Relaxed surfaces of BeZnGe2As4 (I-4)

Miller indices refer to the conventional cell with roughly a = 5.6 Å, c = 11.0 Å. A slab's termination, or an adsorbate's site, needn't be the most stable one. Unless it was free, the lattice is the bulk crystal's, which may come from another functional.

A (100) slab (16 As, 4 Be, 8 Ge and 4 Zn atoms), relaxed in r2SCAN:
32
Lattice="5.5311 0 0 0 11.0491 0 0 0 25.148" pbc="T T F"
As 1.873 7.477 7.237
As 3.377 9.256 7.53
Ge 0.384 2.228 8.075
Zn 5.517 8.397 8.409
Ge 2.385 0.267 8.584
Be 2.483 5.864 8.655
As 1.457 4.099 9.538
As 4.342 1.238 9.782
As 4.128 6.84 9.765
As 1.147 9.787 10.052
Zn 2.856 2.725 11.065
Ge 0.1 5.441 11.146
Ge 2.709 8.3 11.199
Be 5.397 0.007 11.351
As 1.315 1.313 12.477
As 4.141 4.147 12.562
As 4.155 9.672 12.586
As 1.45 6.838 12.671
Be 2.9 5.531 13.797
Ge 0.057 2.775 13.949
Ge 2.665 10.966 14.002
Zn 5.44 8.25 14.083
As 1.619 4.262 15.096
As 4.168 1.316 15.383
As 3.955 6.762 15.366
As 1.309 9.623 15.61
Be 0.282 0.34 16.493
Ge 0.381 5.792 16.564
Zn 2.78 2.873 16.739
Ge 2.381 7.753 17.073
As 4.92 3.732 17.618
As 0.892 1.953 17.911

A (213) slab (40 As, 10 Be, 20 Ge and 10 Zn atoms), relaxed in r2SCAN with the first 32 atoms held:
80
Lattice="12.3678 0 0 -2.4736 13.3098 0 0 0 24.4588" pbc="T T F"
Ge 6.184 3.448 10.302
Ge 4.947 10.103 10.302
As 10.481 2.059 10.611
As 9.244 8.714 10.611
Ge 8.657 0.465 10.815
Ge 7.421 7.12 10.815
As -0.719 5.565 11.077
As -1.956 12.22 11.077
Be 9.894 4.137 11.328
Be 8.657 10.792 11.328
As 1.887 2.636 11.471
As 0.65 9.291 11.471
Zn 0 1.155 11.842
Zn -1.237 7.81 11.842
As 3.192 6.289 12.156
As 1.956 12.944 12.156
Ge 1.237 4.827 12.355
Ge 0 11.482 12.355
As 5.534 3.438 12.664
As 4.297 10.093 12.664
Ge 3.71 1.844 12.869
Ge 2.474 8.499 12.869
As 7.939 0.289 13.13
As 6.702 6.944 13.13
Be 4.947 5.516 13.382
Be 3.71 12.171 13.382
As 9.307 4.016 13.524
As 8.07 10.67 13.524
Zn 7.421 2.534 13.895
Zn 6.184 9.189 13.895
As 11.85 1.014 14.209
As 10.613 7.668 14.209
As 9.569 2.801 6.621
As 12.106 0.051 7.148
As 10.796 6.588 7.282
As 0.911 3.544 7.913
Zn 9.235 4.829 7.938
As -0.363 10.241 7.868
Be 8.144 2.077 7.955
Ge 11.294 2.144 8.243
Zn 7.902 12.21 8.157
Ge 10.481 8.576 8.57
As 3.228 10.716 8.718
As 4.446 4.107 8.798
Ge 0.163 5.677 8.793
Ge -1.143 12.398 8.786
As 3.089 0.72 8.983
As 1.902 7.332 9.039
Be 2.606 2.882 9.306
Be 1.387 9.48 9.278
As 6.826 1.24 9.438
As 5.736 7.987 9.354
Zn 3.982 6.309 9.696
Zn 2.539 12.791 9.654
As 8.158 4.911 10.11
As 6.893 11.551 10.152
Ge 8.722 6.145 14.413
Ge 7.444 12.83 14.385
As -0.746 11.351 14.705
As 0.611 4.747 14.76
Be 1.355 0.195 14.964
Ge 11.048 3.231 14.979
Be 0.132 6.874 14.951
As 3.05 1.568 15.23
As 1.883 8.198 15.234
Ge 9.703 9.835 15.273
Zn 2.728 3.904 15.548
Zn 1.36 10.505 15.475
As 3.118 12.102 15.594
As 4.476 5.541 15.652
As 6.669 2.142 16.3
As 5.822 9.046 16.418
Ge 6.448 4.453 16.483
Ge 5.191 11.283 16.477
Be 8.719 1.665 16.789
As 7.013 12.848 16.79
Ge 4.717 0.733 16.902
As 8.572 5.494 16.865
Ge 3.757 7.668 16.859
As 10.018 3.457 17.186

A (110) slab (24 As, 6 Be, 12 Ge and 6 Zn atoms), relaxed in r2SCAN:
48
Lattice="7.8221 0 0 0 11.0491 0 0 0 25.6771" pbc="T T F"
As 5.865 1.279 6.556
As 2.098 1.46 6.869
Be 3.999 0.333 7.428
Ge 7.82 0.358 7.453
Zn 6.35 3.057 8.136
Ge 5.837 7.986 8.478
As 0.445 4.441 8.637
As 3.994 9.666 8.792
Ge 2.092 2.673 8.988
As 7.7 9.595 9.029
Zn 1.978 8.501 9.296
As 4.334 3.622 9.478
As 5.587 1.774 10.66
As 5.798 6.815 10.733
Ge 3.819 0.036 10.793
Ge 7.804 5.433 10.827
As 2.117 6.685 10.89
Be 0.238 10.787 10.851
As 1.751 1.3 10.953
Be 4.065 5.384 10.97
Zn 5.922 8.196 12.703
Ge 2.112 8.294 12.765
As 0.047 9.642 12.753
As 4.031 9.76 12.804
Ge 5.711 2.77 12.912
As 7.775 4.117 12.924
As 3.791 4.235 12.873
Zn 1.9 2.671 12.974
As 6.072 6.824 14.725
Be 3.757 10.908 14.707
As 5.705 1.161 14.787
Be 7.584 5.263 14.826
Ge 0.019 10.958 14.85
As 2.024 1.29 14.945
Ge 4.003 5.56 14.884
As 2.235 7.299 15.017
As 3.488 9.146 16.199
Zn 5.844 2.976 16.381
As 0.122 4.071 16.648
Ge 5.73 8.197 16.689
As 3.828 4.141 16.885
As 7.377 9.966 17.04
Ge 1.985 2.461 17.199
Zn 1.472 8.582 17.541
Ge 0.002 5.883 18.224
Be 3.823 5.858 18.249
As 5.724 6.985 18.808
As 1.958 6.804 19.121
